Relaxed structures: P63/mmc Zr(10-11) on Fm-3m LaSe(100)

3 cells of Zr(10-11) on 3 of LaSe(100), with [2-1-1-3] along [001]; the film is strained by +1.6% and −3.9% in the plane and +1.2% along its normal. The learned potential PET-MAD placed the film on the substrate, for up to three pairs of terminations. DFT then relaxed up to 6 Å on each side of the interface, with the rest of the substrate held and the rest of the film rigid, and the same atoms of each slab alone.

The interface (La12Se12Zr30), relaxed in r2SCAN+rVV10:
54
Lattice="4.3016 4.3016 0 -8.6033 4.3016 0 0 0 35.84" pbc="T T F"
Se -0.001 0.008 6.824
Se -4.303 4.31 6.824
Se -0.001 4.31 6.824
La -2.153 2.159 7.118
La 2.149 2.159 7.118
La -2.153 6.461 7.118
La -0.001 0.003 9.974
Se -2.152 2.154 10.019
Se 2.15 2.154 10.019
La -4.303 4.304 9.974
La -0.001 4.304 9.974
Se -2.152 6.455 10.019
La -2.162 2.129 12.988
La -2.132 6.467 13.008
Se -4.299 8.599 12.988
La 2.151 2.15 13.085
Se -4.285 4.318 13.095
Se -0.016 4.281 13.131
Se -2.257 2.021 15.924
Se -1.995 6.562 15.981
La -4.293 8.572 16.001
La -4.171 4.419 16.206
La -0.104 4.162 16.298
Se -6.456 6.433 16.265
Zr -2.165 1.644 18.625
Zr -2.066 6.949 18.738
Zr -5.18 7.299 18.825
Zr 0.848 1.319 18.99
Zr -3.756 4.348 19.199
Zr -0.5 4.25 19.473
Zr -4.135 2.366 21.347
Zr -5.593 5.113 21.299
Zr 1.662 3.66 21.365
Zr -1.009 2.063 21.602
Zr -3.871 7.803 21.64
Zr -2.452 5.044 21.77
Zr 1.202 1.628 23.783
Zr -5.967 3.062 23.783
Zr -0.231 4.496 23.783
Zr -2.904 2.922 24.178
Zr 2.832 4.356 24.178
Zr -4.338 5.79 24.178
Zr -0.644 2.452 26.235
Zr -2.078 5.32 26.235
Zr -3.512 8.188 26.235
Zr -4.685 3.577 26.738
Zr 1.05 5.011 26.738
Zr -6.119 6.445 26.738
Zr -2.342 3.267 28.64
Zr 3.393 4.701 28.64
Zr -3.776 6.135 28.64
Zr 0.712 2.935 29.02
Zr -6.457 4.369 29.02
Zr -0.722 5.803 29.02

The strained slab of P63/mmc Zr(10-11) alone (Zr30), relaxed in r2SCAN+rVV10:
30
Lattice="4.3016 4.3016 0 -8.6033 4.3016 0 0 0 24" pbc="T T F"
Zr -2.308 1.499 6.927
Zr -3.747 4.363 6.923
Zr -5.178 7.233 6.925
Zr 0.771 1.21 7.323
Zr -0.664 4.076 7.324
Zr -2.099 6.944 7.328
Zr -4.086 2.338 9.281
Zr 1.649 3.772 9.281
Zr -5.521 5.205 9.279
Zr -0.98 2.098 9.705
Zr -2.415 4.965 9.704
Zr -3.849 7.834 9.705
Zr 1.231 1.62 11.805
Zr -5.938 3.054 11.805
Zr -0.203 4.487 11.805
Zr -2.875 2.914 12.2
Zr 2.861 4.348 12.2
Zr -4.309 5.782 12.2
Zr -0.615 2.444 14.258
Zr -2.049 5.312 14.258
Zr -3.483 8.179 14.258
Zr -4.656 3.569 14.76
Zr 1.079 5.003 14.76
Zr -6.09 6.437 14.76
Zr -2.313 3.259 16.662
Zr 3.422 4.693 16.662
Zr -3.747 6.126 16.662
Zr 0.741 2.927 17.042
Zr -6.428 4.361 17.042
Zr -0.693 5.794 17.042
